Relaxed structures from a DFT study of Zn on Ni's site at the 1/2⟨110⟩ edge dislocation in Ni (Fm-3m)

They can include metastable forms and reference structures, such as a clean host or a free molecule. Learned potentials proposed many of the starting structures, and made any amorphous part.

The defect in the dipole's cell (Ni743Zn, net moment 476.7 μB), relaxed in RPBE with the first 500 atoms held:
744
Lattice="39.1815 0 0 0.065 24.6281 2.177 0 0 8.7077" pbc="T T T"
Ni 5.108 1.244 0.644
Ni 7.734 1.296 0.631
Ni 10.379 1.299 0.629
Ni 13.014 1.258 0.639
Ni 31.193 6.863 0.636
Ni 33.701 6.915 0.635
Ni 36.202 7.001 0.634
Ni 38.684 7.111 0.64
Ni 26.06 0.731 0.725
Ni 28.665 0.705 0.728
Ni 31.269 0.728 0.726
Ni 23.46 0.802 0.715
Ni 33.866 0.796 0.716
Ni 20.858 0.911 0.698
Ni 36.464 0.9 0.699
Ni 18.248 1.038 0.679
Ni 39.068 1.021 0.682
Ni 2.495 1.144 0.663
Ni 15.633 1.165 0.658
Ni 1.95 7.242 0.672
Ni 16.267 7.271 0.694
Ni 4.35 7.377 0.751
Ni 13.881 7.39 0.792
Ni 6.726 7.414 0.866
Ni 9.112 7.386 0.933
Ni 11.504 7.396 0.901
Ni 17.029 3.124 1.344
Ni 3.725 3.226 1.322
Ni 14.4 3.247 1.309
Ni 6.372 3.305 1.284
Ni 9.052 3.316 1.261
Ni 11.738 3.307 1.273
Ni 24.807 2.797 1.403
Ni 27.382 2.752 1.409
Ni 29.956 2.751 1.409
Ni 32.53 2.794 1.404
Ni 22.227 2.881 1.39
Ni 35.106 2.874 1.392
Ni 19.637 2.994 1.37
Ni 37.691 2.981 1.375
Ni 1.107 3.103 1.352
Ni 32.411 8.943 1.363
Ni 34.887 9.013 1.372
Ni 37.35 9.117 1.386
Ni 0.614 9.246 1.412
Ni 34.765 15.207 1.408
Ni 3.046 9.382 1.454
Ni 15.171 9.404 1.471
Ni 5.475 9.473 1.51
Ni 12.743 9.474 1.529
Ni 37.196 15.342 1.452
Ni 0.458 15.472 1.48
Ni 2.919 15.581 1.495
Ni 5.393 15.655 1.505
Ni 7.874 15.692 1.512
Ni 10.355 15.694 1.513
Ni 12.835 15.663 1.506
Ni 7.901 9.487 1.557
Ni 10.321 9.48 1.565
Ni 7.706 5.32 1.839
Ni 10.4 5.315 1.826
Ni 4.979 5.29 1.928
Ni 13.115 5.297 1.888
Ni 18.449 5.08 2.047
Ni 2.304 5.186 2.016
Ni 15.824 5.208 1.991
Ni 26.131 4.813 2.101
Ni 28.675 4.793 2.104
Ni 31.219 4.811 2.102
Ni 23.583 4.872 2.093
Ni 33.765 4.868 2.095
Ni 21.026 4.964 2.076
Ni 36.318 4.956 2.081
Ni 38.884 5.065 2.058
Ni 33.618 11.035 2.101
Ni 36.073 11.129 2.122
Ni 38.519 11.255 2.146
Ni 6.521 23.87 2.143
Ni 9.123 23.899 2.14
Ni 11.729 23.88 2.143
Ni 1.777 11.389 2.175
Ni 4.22 11.498 2.208
Ni 13.998 11.509 2.219
Ni 6.668 11.551 2.242
Ni 35.863 17.345 2.189
Ni 38.304 17.478 2.225
Ni 1.602 17.592 2.234
Ni 4.101 17.68 2.233
Ni 6.608 17.737 2.232
Ni 11.627 17.743 2.233
Ni 9.118 17.758 2.233
Ni 30.05 23.306 2.238
Ni 32.679 23.351 2.227
Ni 35.293 23.446 2.207
Ni 37.903 23.568 2.189
Ni 1.325 23.69 2.171
Ni 16.931 23.709 2.169
Ni 3.924 23.797 2.155
Ni 14.329 23.814 2.152
Ni 9.111 11.559 2.261
Ni 11.552 11.55 2.251
Ni 1.19 1.083 2.85
Ni 16.941 1.103 2.846
Ni 3.801 1.199 2.83
Ni 14.324 1.217 2.825
Ni 6.419 1.277 2.813
Ni 9.055 1.302 2.806
Ni 11.7 1.285 2.81
Ni 29.938 6.85 2.813
Ni 32.447 6.885 2.813
Ni 34.953 6.954 2.812
Ni 37.446 7.053 2.812
Ni 0.732 7.174 2.829
Ni 17.476 7.196 2.843
Ni 34.812 13.142 2.85
Ni 27.362 0.712 2.904
Ni 29.968 0.711 2.905
Ni 24.76 0.761 2.898
Ni 32.568 0.757 2.899
Ni 35.164 0.845 2.885
Ni 22.16 0.853 2.884
Ni 19.554 0.973 2.865
Ni 37.765 0.959 2.868
Ni 3.156 7.313 2.882
Ni 15.07 7.342 2.914
Ni 37.253 13.266 2.881
Ni 0.512 13.399 2.909
Ni 2.961 13.516 2.931
Ni 5.305 19.762 2.947
Ni 7.85 19.805 2.942
Ni 10.393 19.809 2.942
Ni 12.938 19.773 2.947
Ni 5.539 7.412 2.986
Ni 12.693 7.405 3.028
Ni 5.42 13.593 2.951
Ni 7.882 13.627 2.967
Ni 10.342 13.628 2.97
Ni 12.802 13.6 2.956
Ni 36.792 19.465 3.01
Ni 0.195 19.583 2.977
Ni 2.755 19.685 2.958
Ni 7.917 7.398 3.088
Ni 10.31 7.385 3.107
Ni 34.149 19.347 3.078
Ni 7.709 3.316 3.446
Ni 10.396 3.313 3.439
Ni 38.988 3.041 3.541
Ni 18.335 3.058 3.535
Ni 2.413 3.166 3.515
Ni 15.718 3.189 3.505
Ni 5.044 3.275 3.48
Ni 13.074 3.287 3.467
Ni 33.65 8.973 3.544
Ni 28.669 2.746 3.586
Ni 23.518 2.835 3.574
Ni 26.095 2.769 3.584
Ni 31.243 2.767 3.585
Ni 33.817 2.83 3.576
Ni 20.934 2.935 3.558
Ni 36.397 2.925 3.561
Ni 36.121 9.061 3.555
Ni 38.576 9.179 3.574
Ni 1.832 9.315 3.608
Ni 35.98 15.273 3.609
Ni 38.416 15.409 3.645
Ni 3.975 21.765 3.647
Ni 6.55 21.832 3.638
Ni 11.697 21.841 3.638
Ni 14.274 21.78 3.647
Ni 9.123 21.859 3.636
Ni 4.26 9.437 3.658
Ni 13.957 9.45 3.677
Ni 6.689 9.487 3.714
Ni 9.111 9.482 3.743
Ni 11.531 9.481 3.729
Ni 1.686 15.53 3.666
Ni 4.155 15.623 3.677
Ni 6.633 15.678 3.686
Ni 9.115 15.697 3.69
Ni 11.595 15.683 3.687
Ni 32.739 21.32 3.747
Ni 35.373 21.423 3.711
Ni 37.983 21.548 3.684
Ni 1.394 21.666 3.663
Ni 9.055 5.318 4.001
Ni 11.751 5.312 4.023
Ni 6.346 5.315 4.052
Ni 14.48 5.262 4.12
Ni 19.742 5.019 4.241
Ni 37.598 5.008 4.248
Ni 0.997 5.125 4.218
Ni 17.145 5.144 4.201
Ni 3.63 5.245 4.156
Ni 24.858 4.838 4.275
Ni 27.404 4.798 4.28
Ni 29.947 4.797 4.28
Ni 32.491 4.835 4.277
Ni 22.306 4.915 4.263
Ni 35.04 4.909 4.266
Ni 34.847 11.077 4.288
Ni 37.297 11.19 4.31
Ni 0.557 11.322 4.337
Ni 34.66 17.274 4.329
Ni 2.625 23.747 4.339
Ni 5.222 23.839 4.325
Ni 15.63 23.765 4.337
Ni 7.821 23.89 4.318
Ni 10.426 23.895 4.318
Ni 13.029 23.852 4.323
Ni 2.998 11.449 4.368
Ni 5.444 11.532 4.402
Ni 12.774 11.536 4.413
Ni 7.89 11.559 4.431
Ni 10.331 11.557 4.436
Ni 37.078 17.414 4.389
Ni 0.359 17.538 4.409
Ni 2.849 17.64 4.411
Ni 5.354 17.713 4.409
Ni 12.881 17.723 4.41
Ni 7.863 17.752 4.409
Ni 10.373 17.755 4.41
Ni 31.367 23.322 4.411
Ni 33.986 23.393 4.394
Ni 36.598 23.506 4.375
Ni 18.234 23.647 4.355
Ni 39.206 23.63 4.357
Ni 18.248 1.038 5.032
Ni 39.068 1.021 5.036
Ni 2.495 1.144 5.017
Ni 5.109 1.244 4.998
Ni 15.633 1.165 5.012
Ni 7.734 1.296 4.985
Ni 10.379 1.299 4.983
Ni 13.014 1.258 4.993
Ni 31.193 6.863 4.99
Ni 33.701 6.915 4.989
Ni 36.202 7.001 4.988
Ni 38.684 7.111 4.994
Ni 1.95 7.242 5.026
Ni 16.267 7.271 5.048
Ni 36.033 13.2 5.043
Ni 26.06 0.731 5.079
Ni 28.665 0.706 5.082
Ni 31.269 0.728 5.08
Ni 23.46 0.802 5.069
Ni 33.866 0.796 5.069
Ni 20.858 0.911 5.052
Ni 36.464 0.9 5.053
Ni 4.35 7.376 5.105
Ni 13.881 7.39 5.146
Ni 38.473 13.333 5.073
Ni 1.735 13.461 5.097
Ni 4.189 13.56 5.118
Ni 6.651 13.615 5.137
Ni 9.112 13.63 5.148
Ni 11.572 13.618 5.142
Ni 1.477 19.636 5.143
Ni 4.031 19.727 5.128
Ni 14.212 19.741 5.128
Ni 6.578 19.788 5.12
Ni 9.122 19.812 5.119
Ni 11.665 19.796 5.121
Ni 6.726 7.414 5.22
Ni 35.48 19.403 5.214
Ni 38.089 19.525 5.168
Ni 9.112 7.386 5.287
Ni 11.504 7.395 5.255
Ni 6.372 3.305 5.638
Ni 9.051 3.316 5.615
Ni 11.738 3.307 5.626
Ni 22.227 2.881 5.744
Ni 35.106 2.874 5.746
Ni 19.637 2.994 5.724
Ni 37.691 2.981 5.728
Ni 1.107 3.103 5.706
Ni 17.029 3.124 5.698
Ni 3.725 3.226 5.675
Ni 14.4 3.247 5.663
Ni 32.411 8.943 5.716
Ni 34.887 9.013 5.726
Ni 37.35 9.117 5.739
Ni 24.807 2.797 5.757
Ni 27.382 2.752 5.762
Ni 29.956 2.751 5.763
Ni 32.53 2.794 5.758
Ni 0.614 9.246 5.765
Ni 3.046 9.382 5.808
Ni 15.171 9.404 5.825
Ni 34.765 15.207 5.761
Ni 37.196 15.342 5.806
Ni 0.458 15.472 5.834
Ni 2.919 15.581 5.849
Ni 0.1 21.609 5.85
Ni 2.686 21.719 5.832
Ni 15.564 21.736 5.831
Ni 5.263 21.803 5.819
Ni 12.985 21.815 5.818
Ni 7.837 21.851 5.813
Ni 10.41 21.855 5.814
Ni 5.475 9.473 5.864
Ni 7.901 9.487 5.911
Ni 10.321 9.48 5.919
Ni 12.743 9.474 5.883
Ni 5.393 15.655 5.858
Ni 7.874 15.692 5.866
Ni 10.355 15.694 5.867
Ni 12.835 15.663 5.86
Ni 34.06 21.365 5.905
Ni 36.681 21.485 5.874
Ni 7.706 5.32 6.193
Ni 10.4 5.315 6.18
Ni 13.115 5.297 6.241
Ni 15.824 5.208 6.345
Ni 4.98 5.29 6.282
Ni 23.583 4.872 6.447
Ni 33.765 4.868 6.449
Ni 21.026 4.964 6.43
Ni 36.318 4.956 6.435
Ni 18.449 5.08 6.401
Ni 38.884 5.065 6.412
Ni 2.304 5.186 6.37
Ni 26.131 4.813 6.455
Ni 28.675 4.793 6.458
Ni 31.219 4.811 6.456
Ni 33.618 11.035 6.455
Ni 36.073 11.129 6.476
Ni 38.519 11.255 6.5
Ni 1.777 11.389 6.529
Ni 35.863 17.345 6.543
Ni 37.903 23.568 6.542
Ni 1.325 23.69 6.525
Ni 16.931 23.709 6.523
Ni 3.924 23.797 6.508
Ni 14.329 23.814 6.506
Ni 6.521 23.87 6.497
Ni 9.123 23.899 6.494
Ni 11.729 23.88 6.496
Ni 4.22 11.498 6.562
Ni 13.998 11.509 6.572
Ni 6.668 11.551 6.596
Ni 9.111 11.559 6.614
Ni 11.552 11.55 6.605
Ni 38.304 17.478 6.579
Ni 1.602 17.592 6.588
Ni 4.101 17.68 6.587
Ni 6.608 17.737 6.586
Ni 11.627 17.743 6.587
Ni 9.118 17.758 6.587
Ni 30.05 23.306 6.592
Ni 32.679 23.351 6.581
Ni 35.293 23.446 6.561
Ni 35.164 0.845 7.239
Ni 22.16 0.853 7.238
Ni 19.554 0.973 7.219
Ni 37.765 0.959 7.222
Ni 1.19 1.083 7.204
Ni 16.941 1.103 7.2
Ni 3.801 1.199 7.184
Ni 14.324 1.217 7.179
Ni 6.419 1.277 7.167
Ni 9.056 1.302 7.16
Ni 11.699 1.285 7.164
Ni 29.938 6.85 7.167
Ni 32.447 6.885 7.167
Ni 34.953 6.954 7.166
Ni 37.446 7.053 7.167
Ni 0.732 7.174 7.183
Ni 17.476 7.196 7.197
Ni 3.156 7.313 7.236
Ni 34.812 13.142 7.204
Ni 37.253 13.266 7.235
Ni 27.362 0.712 7.258
Ni 29.968 0.711 7.259
Ni 24.76 0.761 7.252
Ni 32.568 0.757 7.253
Ni 15.07 7.342 7.268
Ni 5.539 7.412 7.34
Ni 0.512 13.399 7.263
Ni 2.961 13.516 7.285
Ni 5.42 13.593 7.305
Ni 7.882 13.627 7.321
Ni 10.342 13.628 7.324
Ni 12.802 13.6 7.31
Ni 0.195 19.583 7.331
Ni 2.755 19.685 7.312
Ni 5.305 19.762 7.3
Ni 7.85 19.805 7.296
Ni 10.393 19.809 7.296
Ni 12.938 19.773 7.301
Ni 7.917 7.398 7.442
Ni 12.694 7.405 7.382
Ni 34.149 19.347 7.432
Ni 36.792 19.465 7.364
Ni 10.31 7.385 7.461
Ni 5.044 3.275 7.834
Ni 7.709 3.316 7.8
Ni 10.396 3.314 7.793
Ni 13.074 3.287 7.821
Ni 28.669 2.746 7.94
Ni 23.518 2.835 7.928
Ni 26.095 2.769 7.938
Ni 31.243 2.767 7.939
Ni 33.817 2.83 7.93
Ni 20.934 2.935 7.912
Ni 36.397 2.925 7.915
Ni 38.988 3.041 7.895
Ni 18.335 3.058 7.889
Ni 2.413 3.167 7.869
Ni 15.718 3.19 7.859
Ni 33.65 8.973 7.898
Ni 36.121 9.061 7.909
Ni 38.576 9.179 7.928
Ni 1.832 9.315 7.962
Ni 4.26 9.437 8.012
Ni 13.957 9.45 8.031
Ni 35.98 15.273 7.963
Ni 38.416 15.409 7.999
Ni 1.686 15.53 8.02
Ni 4.155 15.623 8.031
Ni 6.633 15.678 8.04
Ni 9.115 15.697 8.045
Ni 11.595 15.683 8.042
Ni 37.984 21.548 8.038
Ni 1.394 21.666 8.017
Ni 3.975 21.765 8.001
Ni 6.55 21.832 7.992
Ni 11.697 21.841 7.992
Ni 14.274 21.78 8.001
Ni 9.123 21.859 7.99
Ni 6.689 9.487 8.068
Ni 9.111 9.482 8.098
Ni 11.531 9.481 8.083
Ni 32.739 21.32 8.101
Ni 35.373 21.423 8.065
Ni 6.346 5.315 8.406
Ni 9.054 5.318 8.355
Ni 11.751 5.312 8.377
Ni 3.63 5.245 8.51
Ni 14.48 5.262 8.474
Ni 24.858 4.838 8.629
Ni 27.404 4.798 8.634
Ni 29.947 4.797 8.635
Ni 32.491 4.835 8.631
Ni 22.306 4.915 8.617
Ni 35.04 4.909 8.62
Ni 19.742 5.019 8.595
Ni 37.598 5.008 8.602
Ni 0.997 5.125 8.572
Ni 17.145 5.144 8.556
Ni 34.847 11.077 8.642
Ni 37.297 11.19 8.664
Ni 0.557 11.322 8.691
Ni 2.998 11.449 8.722
Ni 34.66 17.274 8.683
Ni 37.078 17.414 8.743
Ni 33.986 23.393 8.749
Ni 36.598 23.506 8.729
Ni 18.234 23.647 8.709
Ni 39.206 23.63 8.711
Ni 2.625 23.747 8.694
Ni 5.222 23.839 8.679
Ni 15.63 23.765 8.691
Ni 7.821 23.89 8.672
Ni 10.426 23.895 8.672
Ni 13.029 23.852 8.677
Ni 5.444 11.532 8.757
Ni 12.774 11.536 8.767
Ni 7.89 11.559 8.785
Ni 10.331 11.557 8.79
Ni 0.359 17.538 8.763
Ni 2.85 17.64 8.765
Ni 5.354 17.713 8.763
Ni 12.881 17.723 8.764
Ni 7.863 17.752 8.763
Ni 10.373 17.755 8.764
Ni 31.367 23.322 8.765
Ni 36.033 13.2 9.397
Ni 38.473 13.333 9.427
Ni 1.735 13.461 9.452
Ni 4.189 13.56 9.472
Ni 6.651 13.615 9.491
Ni 9.112 13.63 9.502
Ni 11.572 13.618 9.496
Ni 38.089 19.525 9.522
Ni 1.477 19.636 9.497
Ni 4.031 19.727 9.482
Ni 14.212 19.741 9.482
Ni 6.578 19.788 9.475
Ni 9.121 19.812 9.473
Ni 11.665 19.796 9.475
Ni 35.48 19.403 9.569
Ni 36.681 21.485 10.228
Ni 0.1 21.609 10.204
Ni 2.686 21.719 10.186
Ni 15.564 21.736 10.185
Ni 5.263 21.803 10.173
Ni 12.985 21.815 10.173
Ni 7.837 21.851 10.168
Ni 10.41 21.855 10.168
Ni 34.06 21.365 10.259
Ni 28.683 6.846 0.636
Ni 23.667 6.919 0.636
Ni 26.174 6.864 0.636
Ni 21.171 7.008 0.637
Ni 18.698 7.128 0.649
Ni 24.971 8.944 1.365
Ni 27.449 8.913 1.356
Ni 29.93 8.911 1.356
Ni 22.497 9.017 1.376
Ni 20.04 9.131 1.393
Ni 17.599 9.268 1.423
Ni 25.076 15.133 1.366
Ni 32.337 15.127 1.351
Ni 22.628 15.217 1.424
Ni 20.205 15.356 1.452
Ni 17.763 15.489 1.48
Ni 15.306 15.595 1.495
Ni 28.705 17.22 1.933
Ni 26.316 17.206 1.979
Ni 31.093 17.195 1.988
Ni 23.775 11.032 2.11
Ni 26.234 10.991 2.083
Ni 28.695 10.974 2.074
Ni 31.156 10.986 2.083
Ni 21.323 11.14 2.126
Ni 23.937 17.223 2.086
Ni 33.468 17.216 2.102
Ni 18.879 11.272 2.151
Ni 16.441 11.41 2.183
Ni 21.542 17.358 2.18
Ni 19.107 17.494 2.224
Ni 16.63 17.609 2.233
Ni 14.133 17.693 2.233
Ni 27.405 23.31 2.239
Ni 24.772 23.357 2.227
Ni 22.153 23.456 2.208
Ni 19.539 23.583 2.188
Ni 24.92 6.887 2.813
Ni 27.428 6.851 2.813
Ni 22.417 6.959 2.813
Ni 19.93 7.065 2.817
Ni 27.479 13.049 2.787
Ni 29.92 13.045 2.788
Ni 25.034 13.072 2.82
Ni 32.365 13.067 2.815
Ni 22.588 13.15 2.855
Ni 20.148 13.278 2.881
Ni 17.708 13.417 2.91
Ni 15.26 13.531 2.934
Ni 20.64 19.479 3.018
Ni 18.05 19.6 2.979
Ni 15.488 19.702 2.958
Ni 23.295 19.356 3.088
Ni 26.026 19.297 3.187
Ni 28.722 19.288 3.221
Ni 31.426 19.288 3.182
Ni 26.209 8.925 3.536
Ni 28.69 8.907 3.531
Ni 31.171 8.922 3.535
Ni 23.733 8.977 3.547
Ni 26.289 15.125 3.5
Ni 28.706 15.123 3.478
Ni 31.124 15.117 3.502
Ni 21.266 9.071 3.56
Ni 18.817 9.197 3.582
Ni 16.384 9.34 3.622
Ni 23.854 15.165 3.553
Ni 33.551 15.156 3.557
Ni 21.416 15.282 3.606
Ni 18.986 15.424 3.644
Ni 16.537 15.547 3.665
Ni 14.071 15.634 3.678
Ni 24.709 21.328 3.749
Ni 22.067 21.431 3.714
Ni 19.452 21.564 3.686
Ni 16.856 21.684 3.663
Ni 27.383 21.293 3.781
Ni 30.069 21.288 3.779
Ni 27.507 17.218 4.122
Ni 29.901 17.211 4.126
Ni 25.124 17.205 4.205
Ni 32.28 17.19 4.22
Ni 25.005 11.009 4.273
Ni 27.466 10.978 4.252
Ni 29.926 10.976 4.253
Ni 32.387 11.005 4.268
Ni 22.546 11.084 4.294
Ni 20.098 11.203 4.313
Ni 17.66 11.342 4.343
Ni 22.742 17.279 4.313
Ni 15.22 11.467 4.377
Ni 20.332 17.426 4.386
Ni 17.873 17.554 4.408
Ni 15.384 17.655 4.411
Ni 26.086 23.327 4.411
Ni 28.728 23.303 4.417
Ni 23.462 23.401 4.394
Ni 20.846 23.517 4.375
Ni 28.683 6.846 4.989
Ni 23.667 6.919 4.99
Ni 26.174 6.864 4.99
Ni 21.17 7.008 4.99
Ni 18.698 7.127 5.003
Ni 28.7 13.045 4.961
Ni 23.811 13.106 5.014
Ni 26.26 13.054 4.977
Ni 31.143 13.051 4.976
Ni 33.589 13.096 5.009
Ni 21.365 13.208 5.045
Ni 18.928 13.349 5.074
Ni 16.485 13.478 5.1
Ni 14.031 13.571 5.122
Ni 16.767 19.654 5.144
Ni 21.962 19.411 5.224
Ni 19.341 19.54 5.172
Ni 24.664 19.327 5.315
Ni 32.792 19.306 5.309
Ni 27.376 19.29 5.392
Ni 30.069 19.285 5.389
Ni 24.97 8.943 5.718
Ni 27.45 8.911 5.71
Ni 29.931 8.91 5.71
Ni 22.497 9.016 5.729
Ni 20.039 9.13 5.746
Ni 25.078 15.137 5.682
Ni 27.496 15.122 5.659
Ni 29.915 15.119 5.66
Ni 32.338 15.127 5.704
Ni 22.631 15.217 5.74
Ni 17.599 9.268 5.777
Ni 20.207 15.352 5.804
Ni 17.764 15.489 5.832
Ni 15.306 15.595 5.849
Ni 26.044 21.307 5.945
Ni 31.408 21.295 5.942
Ni 23.384 21.375 5.907
Ni 20.758 21.496 5.875
Ni 18.153 21.625 5.85
Ni 28.726 21.289 5.961
Ni 26.312 17.203 6.335
Ni 28.705 17.22 6.288
Ni 31.093 17.195 6.342
Ni 26.239 10.981 6.436
Ni 28.697 10.973 6.428
Ni 31.157 10.986 6.436
Ni 23.937 17.251 6.428
Ni 23.775 11.035 6.458
Ni 21.317 11.129 6.477
Ni 18.877 11.272 6.505
Ni 16.44 11.409 6.537
Ni 33.468 17.216 6.456
Ni 21.547 17.348 6.538
Ni 19.539 23.582 6.541
Ni 19.108 17.492 6.578
Ni 16.631 17.608 6.587
Ni 14.133 17.693 6.587
Ni 27.405 23.31 6.592
Ni 24.772 23.358 6.581
Ni 22.153 23.456 6.561
Ni 27.482 13.046 7.141
Ni 29.922 13.044 7.141
Ni 24.92 6.887 7.167
Ni 27.428 6.851 7.167
Ni 22.417 6.959 7.167
Ni 19.93 7.064 7.171
Ni 22.578 13.126 7.199
Ni 25.044 13.052 7.162
Ni 32.366 13.067 7.169
Ni 20.146 13.277 7.236
Ni 17.706 13.416 7.264
Ni 15.259 13.531 7.288
Ni 18.051 19.599 7.333
Ni 15.488 19.701 7.312
Ni 23.301 19.365 7.445
Ni 20.644 19.476 7.37
Ni 26.023 19.302 7.54
Ni 31.426 19.288 7.536
Ni 28.723 19.288 7.575
Ni 28.712 15.123 7.832
Ni 26.21 8.922 7.891
Ni 28.69 8.908 7.886
Ni 31.171 8.922 7.89
Ni 23.733 8.976 7.901
Ni 21.266 9.067 7.914
Ni 18.817 9.197 7.937
Ni 26.302 15.123 7.851
Ni 31.124 15.117 7.855
Zn 23.852 15.164 7.907
Ni 33.551 15.156 7.911
Ni 16.385 9.34 7.976
Ni 21.402 15.286 7.964
Ni 18.98 15.425 7.998
Ni 16.538 15.546 8.019
Ni 14.071 15.634 8.032
Ni 19.453 21.562 8.039
Ni 16.857 21.684 8.017
Ni 24.709 21.331 8.104
Ni 27.384 21.294 8.135
Ni 30.069 21.289 8.133
Ni 22.066 21.436 8.067
Ni 27.512 17.217 8.475
Ni 29.904 17.213 8.48
Ni 25.005 11.005 8.624
Ni 27.464 10.979 8.607
Ni 29.925 10.976 8.607
Ni 32.387 11.005 8.622
Ni 22.547 11.079 8.646
Ni 25.134 17.227 8.565
Ni 32.281 17.19 8.574
Ni 20.1 11.204 8.668
Ni 17.66 11.343 8.697
Ni 15.22 11.467 8.731
Ni 22.739 17.308 8.68
Ni 20.328 17.427 8.739
Ni 23.462 23.401 8.749
Ni 20.845 23.519 8.729
Ni 17.87 17.555 8.762
Ni 15.383 17.655 8.764
Ni 26.086 23.327 8.765
Ni 28.728 23.304 8.771
Ni 28.699 13.046 9.314
Ni 26.255 13.059 9.328
Ni 31.142 13.051 9.33
Ni 23.81 13.081 9.379
Ni 33.589 13.097 9.363
Ni 21.37 13.213 9.397
Ni 18.929 13.35 9.427
Ni 16.485 13.479 9.454
Ni 14.032 13.571 9.476
Ni 19.339 19.542 9.526
Ni 16.767 19.654 9.498
Ni 21.952 19.426 9.581
Ni 24.653 19.324 9.677
Ni 27.376 19.291 9.744
Ni 30.069 19.286 9.743
Ni 32.792 19.307 9.663
Ni 27.495 15.125 10.014
Ni 29.914 15.12 10.016
Ni 20.756 21.5 10.23
Ni 18.152 21.626 10.204
Ni 26.043 21.304 10.299
Ni 28.726 21.289 10.315
Ni 31.408 21.296 10.296
Ni 23.383 21.377 10.263
